Relaxed crystal structures

NbCr2 (P63/mmc), relaxed in r2SCAN:
{"group": "P6_3/mmc", "cell": {"a": 4.882, "c": 8.024}, "sites": [["Nb", "4f", "1/3", "2/3", 0.0592], ["Cr", "2a", 0, 0, 0], ["Cr", "6h", 0.8305, 0.661, 0.25]]}

ZrAl2 (P63/mmc), relaxed in revTPSS:
{"group": "P6_3/mmc", "cell": {"a": 5.265, "c": 8.708}, "sites": [["Zr", "4f", "1/3", "2/3", 0.0645], ["Al", "2a", 0, 0, 0], ["Al", "6h", 0.8292, 0.6584, 0.25]]}

TaW2 (P63/mmc), relaxed in r2SCAN:
{"group": "P6_3/mmc", "cell": {"a": 5.277, "c": 8.605}, "sites": [["Ta", "4f", "1/3", "2/3", 0.0568], ["W", "2a", 0, 0, 0], ["W", "6h", 0.8296, 0.6592, 0.25]]}
